Relaxed structures from a DFT study of the Σ3 (110)/(114)[1-10] asymmetric tilt grain boundary in bcc Mo

They can include metastable forms and reference structures, such as a clean host or a free molecule. Learned potentials proposed many of the starting structures, and made any amorphous part.

One form of the boundary (Mo39), relaxed in r2SCAN:
39
Lattice="4.4559 0 0 2.2279 4.7262 -0.0016 -2.2279 -0.4513 29.405" pbc="T T T"
Mo 0 0 0
Mo 2.228 1.572 0.003
Mo 4.456 3.144 -0.003
Mo 2.228 -0.001 2.222
Mo 4.456 1.574 2.235
Mo 2.228 3.151 2.235
Mo 2.228 1.577 4.445
Mo 0 -0.003 4.455
Mo 4.456 3.137 4.46
Mo 2.228 0.038 6.557
Mo 4.456 1.543 6.709
Mo 2.228 3.108 6.757
Mo 4.456 3.412 8.621
Mo 2.228 1.389 9.076
Mo 2.228 3.985 9.9
Mo 4.456 1.831 10.611
Mo 4.456 4.512 11.38
Mo 2.228 2.398 12.092
Mo 0 0.301 12.859
Mo 4.456 2.915 13.571
Mo 2.228 0.828 14.345
Mo 2.228 3.437 15.06
Mo 0 1.35 15.834
Mo 4.456 3.964 16.546
Mo 2.228 1.867 17.313
Mo 0 -0.247 18.025
Mo 0 2.434 18.794
Mo 2.228 0.28 19.505
Mo 2.228 2.876 20.329
Mo 0 0.853 20.784
Mo 2.228 1.157 22.647
Mo 0 2.722 22.696
Mo 2.228 4.227 22.848
Mo 0 1.128 24.945
Mo 2.228 2.688 24.959
Mo 4.456 4.268 24.95
Mo 2.228 1.114 27.169
Mo 0 2.691 27.17
Mo 2.228 4.266 27.182

One form of the boundary (Mo70), relaxed in r2SCAN:
70
Lattice="6.6838 -4.7262 0.0001 2.2279 4.7262 0.0023 -2.2401 1.7113 26.4382" pbc="T T T"
Mo 6.687 -3.149 0.007
Mo 2.243 0.01 0.004
Mo 4.452 1.58 0.004
Mo 6.688 -1.574 2.236
Mo 4.463 0.005 2.238
Mo 2.231 1.564 2.23
Mo 6.681 1.578 2.216
Mo 4.454 3.148 2.231
Mo 2.221 4.726 2.219
Mo 6.688 -3.15 4.428
Mo 4.433 -1.578 4.436
Mo 2.228 -0.022 4.445
Mo 2.255 3.182 4.444
Mo 6.681 -0.019 4.452
Mo 4.452 1.561 4.473
Mo 4.52 -3.092 6.494
Mo 2.169 1.645 6.464
Mo 6.688 -1.592 6.707
Mo 4.452 -0.057 6.782
Mo 2.227 4.678 6.767
Mo 4.454 2.513 7.619
Mo 2.239 0.294 8.524
Mo 6.68 0.332 8.586
Mo 4.466 -1.751 9.093
Mo 2.219 2.98 9.068
Mo 0.01 0.871 9.883
Mo 4.443 0.874 9.894
Mo 6.681 -1.262 10.609
Mo 2.23 -1.25 10.628
Mo 2.225 1.401 11.372
Mo 6.685 1.409 11.388
Mo 4.453 -0.72 12.101
Mo 2.225 4.017 12.084
Mo 0.003 1.916 12.856
Mo 4.447 1.917 12.854
Mo 2.232 -0.196 13.584
Mo 6.676 -0.196 13.583
Mo 2.225 2.441 14.337
Mo 4.454 -2.296 14.354
Mo -0.006 0.312 15.05
Mo 4.454 0.32 15.066
Mo -0.003 2.982 15.829
Mo 4.449 2.97 15.81
Mo 2.235 0.847 16.544
Mo 6.668 0.85 16.555
Mo 2.212 3.472 17.345
Mo 4.46 -1.259 17.37
Mo -0.002 1.389 17.852
Mo 4.44 1.427 17.914
Mo 2.224 -0.792 18.819
Mo 4.451 -2.957 19.671
Mo 2.227 1.778 19.656
Mo -0.009 3.313 19.731
Mo 2.158 4.813 19.944
Mo 4.51 0.075 19.975
Mo 4.424 -1.461 21.994
Mo 2.226 0.159 21.965
Mo -0.003 1.74 21.986
Mo 4.45 1.743 21.993
Mo 2.246 3.299 22.002
Mo -0.009 4.871 22.01
Mo 4.457 -3.005 24.219
Mo 2.225 -1.428 24.207
Mo -0.002 0.142 24.222
Mo 4.447 0.157 24.208
Mo 2.216 1.715 24.2
Mo -0.01 3.295 24.202
Mo 2.227 0.141 26.434
Mo 4.435 1.711 26.434
Mo -0.009 4.87 26.431
